Relaxed structures from a DFT study of the solute Al on the (110) surface of Mo (Im-3m); unreconstructed, with the step along [1-11], on the vicinal (5 4 -1) surface with terraces 11.5 Å wide, one Al per 8.1 Å of step

They can include metastable forms, forms that only their symmetry keeps from distorting, and reference structures, such as a clean host or a free molecule. Many lattices were held, and may come from another functional.

A slab (1 Al and 68 Mo atoms), relaxed in PBEsol with the first 33 atoms held:
69
Lattice="8.1268 0 0 0 11.7039 0 0 0 24.6" pbc="T T F"
Mo 0.903 7.524 5.491
Mo 3.612 7.524 5.491
Mo 6.321 7.524 5.491
Mo 1.806 10.032 5.973
Mo 4.515 10.032 5.973
Mo 7.224 10.032 5.973
Mo 0 0.836 6.456
Mo 2.709 0.836 6.456
Mo 5.418 0.836 6.456
Mo 0.903 3.344 6.939
Mo 3.612 3.344 6.939
Mo 6.321 3.344 6.939
Mo 1.806 5.852 7.421
Mo 4.515 5.852 7.421
Mo 7.224 5.852 7.421
Mo 0 8.36 7.904
Mo 2.709 8.36 7.904
Mo 5.418 8.36 7.904
Mo 0.903 10.868 8.387
Mo 3.612 10.868 8.387
Mo 6.321 10.868 8.387
Mo 1.806 1.672 8.869
Mo 4.515 1.672 8.869
Mo 7.224 1.672 8.869
Mo 0 4.18 9.352
Mo 2.709 4.18 9.352
Mo 5.418 4.18 9.352
Mo 0.903 6.688 9.835
Mo 3.612 6.688 9.835
Mo 6.321 6.688 9.835
Mo 1.806 9.196 10.317
Mo 4.515 9.196 10.317
Mo 7.224 9.196 10.317
Mo 0.001 0.006 10.782
Mo 2.709 0.01 10.79
Mo 5.414 0.003 10.786
Mo 0.888 2.529 11.258
Mo 3.589 2.52 11.264
Mo 6.304 2.52 11.262
Mo 4.483 5.048 11.788
Mo 7.189 5.045 11.79
Mo 1.772 5.053 11.786
Mo 2.67 7.545 12.276
Mo 5.376 7.541 12.264
Mo 8.083 7.541 12.274
Mo 0.905 10.04 12.702
Mo 3.607 10.04 12.721
Mo 6.338 10.05 12.756
Mo 1.78 0.823 13.223
Mo 4.509 0.837 13.198
Mo 7.212 0.848 13.18
Mo 5.389 3.345 13.684
Mo 2.682 3.367 13.686
Mo 8.106 3.363 13.685
Mo 0.903 5.885 14.222
Mo 3.601 5.895 14.219
Mo 6.324 5.864 14.216
Mo 7.204 8.337 14.555
Mo 1.797 8.432 14.584
Mo 4.517 8.384 14.566
Mo 2.74 10.935 15.049
Mo 5.366 10.865 15.044
Al 8.117 10.855 15.239
Mo 6.359 1.6 15.494
Mo 0.966 1.712 15.502
Mo 3.643 1.673 15.516
Mo 1.796 4.128 15.937
Mo 4.523 4.077 15.903
Mo 7.245 4.082 15.911

A slab (1 Al and 68 Mo atoms), relaxed in PBEsol with the first 33 atoms held:
69
Lattice="8.1268 0 0 0 11.7039 0 0 0 24.6" pbc="T T F"
Mo 0.903 7.524 5.491
Mo 3.612 7.524 5.491
Mo 6.321 7.524 5.491
Mo 1.806 10.032 5.973
Mo 4.515 10.032 5.973
Mo 7.224 10.032 5.973
Mo 0 0.836 6.456
Mo 2.709 0.836 6.456
Mo 5.418 0.836 6.456
Mo 0.903 3.344 6.939
Mo 3.612 3.344 6.939
Mo 6.321 3.344 6.939
Mo 1.806 5.852 7.421
Mo 4.515 5.852 7.421
Mo 7.224 5.852 7.421
Mo 0 8.36 7.904
Mo 2.709 8.36 7.904
Mo 5.418 8.36 7.904
Mo 0.903 10.868 8.387
Mo 3.612 10.868 8.387
Mo 6.321 10.868 8.387
Mo 1.806 1.672 8.869
Mo 4.515 1.672 8.869
Mo 7.224 1.672 8.869
Mo 0 4.18 9.352
Mo 2.709 4.18 9.352
Mo 5.418 4.18 9.352
Mo 0.903 6.688 9.835
Mo 3.612 6.688 9.835
Mo 6.321 6.688 9.835
Mo 1.806 9.196 10.317
Mo 4.515 9.196 10.317
Mo 7.224 9.196 10.317
Mo 2.71 0.003 10.792
Mo 5.422 0.004 10.795
Mo 8.126 0.003 10.799
Mo 0.886 2.522 11.255
Mo 3.597 2.521 11.262
Mo 6.301 2.526 11.261
Mo 1.773 5.042 11.763
Mo 4.472 5.041 11.775
Mo 7.2 5.053 11.792
Mo 2.658 7.523 12.289
Mo 5.374 7.536 12.27
Mo 8.087 7.546 12.254
Mo 0.901 10.045 12.734
Mo 3.607 10.039 12.724
Mo 6.313 10.023 12.731
Mo 1.809 0.841 13.214
Mo 4.516 0.836 13.208
Mo 7.225 0.85 13.215
Mo 2.666 3.373 13.678
Mo 5.384 3.359 13.684
Mo 8.1 3.371 13.681
Mo 3.595 5.875 14.227
Mo 6.237 5.879 14.188
Al 0.838 5.944 14.312
Mo 4.535 8.392 14.59
Mo 7.245 8.36 14.573
Mo 1.871 8.461 14.586
Mo 5.409 10.882 15.042
Mo 8.106 10.901 15.044
Mo 2.694 10.887 15.069
Mo 0.962 1.671 15.538
Mo 3.643 1.661 15.515
Mo 6.364 1.693 15.511
Mo 1.856 4.023 15.939
Mo 4.507 4.068 15.928
Mo 7.244 4.138 15.878

A slab (1 Al and 68 Mo atoms), relaxed in PBEsol with the first 33 atoms held:
69
Lattice="8.1268 0 0 0 11.7039 0 0 0 24.6" pbc="T T F"
Mo 0.903 7.524 5.491
Mo 3.612 7.524 5.491
Mo 6.321 7.524 5.491
Mo 1.806 10.032 5.973
Mo 4.515 10.032 5.973
Mo 7.224 10.032 5.973
Mo 0 0.836 6.456
Mo 2.709 0.836 6.456
Mo 5.418 0.836 6.456
Mo 0.903 3.344 6.939
Mo 3.612 3.344 6.939
Mo 6.321 3.344 6.939
Mo 1.806 5.852 7.421
Mo 4.515 5.852 7.421
Mo 7.224 5.852 7.421
Mo 0 8.36 7.904
Mo 2.709 8.36 7.904
Mo 5.418 8.36 7.904
Mo 0.903 10.868 8.387
Mo 3.612 10.868 8.387
Mo 6.321 10.868 8.387
Mo 1.806 1.672 8.869
Mo 4.515 1.672 8.869
Mo 7.224 1.672 8.869
Mo 0 4.18 9.352
Mo 2.709 4.18 9.352
Mo 5.418 4.18 9.352
Mo 0.903 6.688 9.835
Mo 3.612 6.688 9.835
Mo 6.321 6.688 9.835
Mo 1.806 9.196 10.317
Mo 4.515 9.196 10.317
Mo 7.224 9.196 10.317
Mo 2.706 0.005 10.798
Mo 5.41 0.011 10.797
Mo 8.126 0.002 10.794
Mo 0.88 2.52 11.257
Mo 3.584 2.529 11.27
Mo 6.304 2.529 11.269
Mo 1.768 5.049 11.781
Mo 7.188 5.047 11.777
Mo 4.482 5.056 11.781
Mo 2.676 7.54 12.274
Mo 5.373 7.537 12.277
Mo 8.094 7.543 12.268
Mo 0.892 10.033 12.73
Mo 3.602 10.04 12.732
Mo 6.313 10.034 12.736
Mo 1.795 0.834 13.215
Mo 4.513 0.834 13.21
Mo 7.217 0.833 13.207
Mo 2.706 3.333 13.635
Mo 0.003 3.365 13.709
Mo 5.396 3.358 13.681
Mo 3.58 5.833 14.246
Mo 0.865 5.895 14.194
Mo 6.314 5.889 14.203
Mo 1.815 8.381 14.575
Mo 4.529 8.382 14.572
Mo 7.232 8.377 14.586
Mo 2.707 10.894 15.035
Mo 5.409 10.905 15.061
Mo 8.12 10.887 15.057
Mo 0.868 1.628 15.508
Mo 3.599 1.739 15.519
Mo 6.332 1.661 15.499
Mo 4.585 4.114 15.892
Mo 7.225 4.095 15.886
Al 1.838 4.14 16.039

A slab (1 Al and 69 Mo atoms), relaxed in PBEsol with the first 33 atoms held:
70
Lattice="8.1268 0 0 0 11.7039 0 0 0 24.6" pbc="T T F"
Mo 0.903 7.524 5.491
Mo 3.612 7.524 5.491
Mo 6.321 7.524 5.491
Mo 1.806 10.032 5.973
Mo 4.515 10.032 5.973
Mo 7.224 10.032 5.973
Mo 0 0.836 6.456
Mo 2.709 0.836 6.456
Mo 5.418 0.836 6.456
Mo 0.903 3.344 6.939
Mo 3.612 3.344 6.939
Mo 6.321 3.344 6.939
Mo 1.806 5.852 7.421
Mo 4.515 5.852 7.421
Mo 7.224 5.852 7.421
Mo 0 8.36 7.904
Mo 2.709 8.36 7.904
Mo 5.418 8.36 7.904
Mo 0.903 10.868 8.387
Mo 3.612 10.868 8.387
Mo 6.321 10.868 8.387
Mo 1.806 1.672 8.869
Mo 4.515 1.672 8.869
Mo 7.224 1.672 8.869
Mo 0 4.18 9.352
Mo 2.709 4.18 9.352
Mo 5.418 4.18 9.352
Mo 0.903 6.688 9.835
Mo 3.612 6.688 9.835
Mo 6.321 6.688 9.835
Mo 1.806 9.196 10.317
Mo 4.515 9.196 10.317
Mo 7.224 9.196 10.317
Mo 2.706 0.004 10.8
Mo 5.412 0.004 10.8
Mo 8.12 0.003 10.801
Mo 0.884 2.526 11.268
Mo 3.589 2.526 11.266
Mo 6.299 2.528 11.272
Mo 1.765 5.044 11.781
Mo 4.488 5.042 11.773
Mo 7.198 5.052 11.796
Mo 2.672 7.551 12.263
Mo 5.388 7.553 12.263
Mo 8.094 7.557 12.275
Mo 3.597 10.037 12.746
Mo 6.298 10.028 12.746
Mo 0.882 10.05 12.726
Mo 1.804 0.835 13.219
Mo 4.51 0.842 13.217
Mo 7.219 0.835 13.217
Mo 5.403 3.347 13.687
Mo 8.095 3.348 13.699
Mo 2.678 3.35 13.694
Mo 3.655 5.845 14.12
Mo 6.347 5.881 14.212
Mo 0.906 5.888 14.261
Mo 1.815 8.395 14.619
Mo 4.508 8.351 14.641
Mo 7.221 8.367 14.591
Mo 8.121 10.895 15.05
Mo 2.718 10.888 15.066
Mo 5.402 10.892 15.052
Mo 0.908 1.654 15.518
Mo 3.629 1.702 15.524
Mo 6.321 1.695 15.525
Mo 1.799 4.116 15.949
Mo 7.206 4.116 15.932
Mo 4.491 4.199 15.943
Al 2.707 6.615 16.406

A slab (1 Al and 69 Mo atoms), relaxed in PBEsol with the first 33 atoms held:
70
Lattice="8.1268 0 0 0 11.7039 0 0 0 24.6" pbc="T T F"
Mo 0.903 7.524 5.491
Mo 3.612 7.524 5.491
Mo 6.321 7.524 5.491
Mo 1.806 10.032 5.973
Mo 4.515 10.032 5.973
Mo 7.224 10.032 5.973
Mo 0 0.836 6.456
Mo 2.709 0.836 6.456
Mo 5.418 0.836 6.456
Mo 0.903 3.344 6.939
Mo 3.612 3.344 6.939
Mo 6.321 3.344 6.939
Mo 1.806 5.852 7.421
Mo 4.515 5.852 7.421
Mo 7.224 5.852 7.421
Mo 0 8.36 7.904
Mo 2.709 8.36 7.904
Mo 5.418 8.36 7.904
Mo 0.903 10.868 8.387
Mo 3.612 10.868 8.387
Mo 6.321 10.868 8.387
Mo 1.806 1.672 8.869
Mo 4.515 1.672 8.869
Mo 7.224 1.672 8.869
Mo 0 4.18 9.352
Mo 2.709 4.18 9.352
Mo 5.418 4.18 9.352
Mo 0.903 6.688 9.835
Mo 3.612 6.688 9.835
Mo 6.321 6.688 9.835
Mo 1.806 9.196 10.317
Mo 4.515 9.196 10.317
Mo 7.224 9.196 10.317
Mo 0 0.004 10.798
Mo 2.709 0.005 10.797
Mo 5.416 0.002 10.794
Mo 0.883 2.525 11.263
Mo 3.59 2.528 11.259
Mo 6.298 2.525 11.261
Mo 1.768 5.05 11.789
Mo 4.481 5.052 11.791
Mo 7.186 5.05 11.786
Mo 2.682 7.541 12.262
Mo 8.088 7.542 12.267
Mo 5.393 7.553 12.28
Mo 0.894 10.039 12.726
Mo 3.607 10.04 12.73
Mo 6.3 10.04 12.727
Mo 4.499 0.829 13.218
Mo 7.21 0.844 13.205
Mo 1.803 0.854 13.211
Mo 2.676 3.358 13.689
Mo 5.381 3.351 13.693
Mo 8.09 3.357 13.695
Mo 0.899 5.868 14.21
Mo 3.618 5.878 14.212
Mo 6.328 5.878 14.229
Mo 1.844 8.35 14.562
Mo 4.545 8.387 14.588
Mo 7.255 8.383 14.636
Mo 2.684 10.887 15.124
Mo 5.383 10.886 15.072
Mo 8.078 10.932 15.052
Mo 0.945 1.685 15.528
Mo 3.627 1.672 15.527
Mo 6.335 1.673 15.508
Mo 1.802 4.114 15.915
Mo 4.522 4.108 15.917
Mo 7.209 4.105 15.928
Al 0.93 9.31 16.756
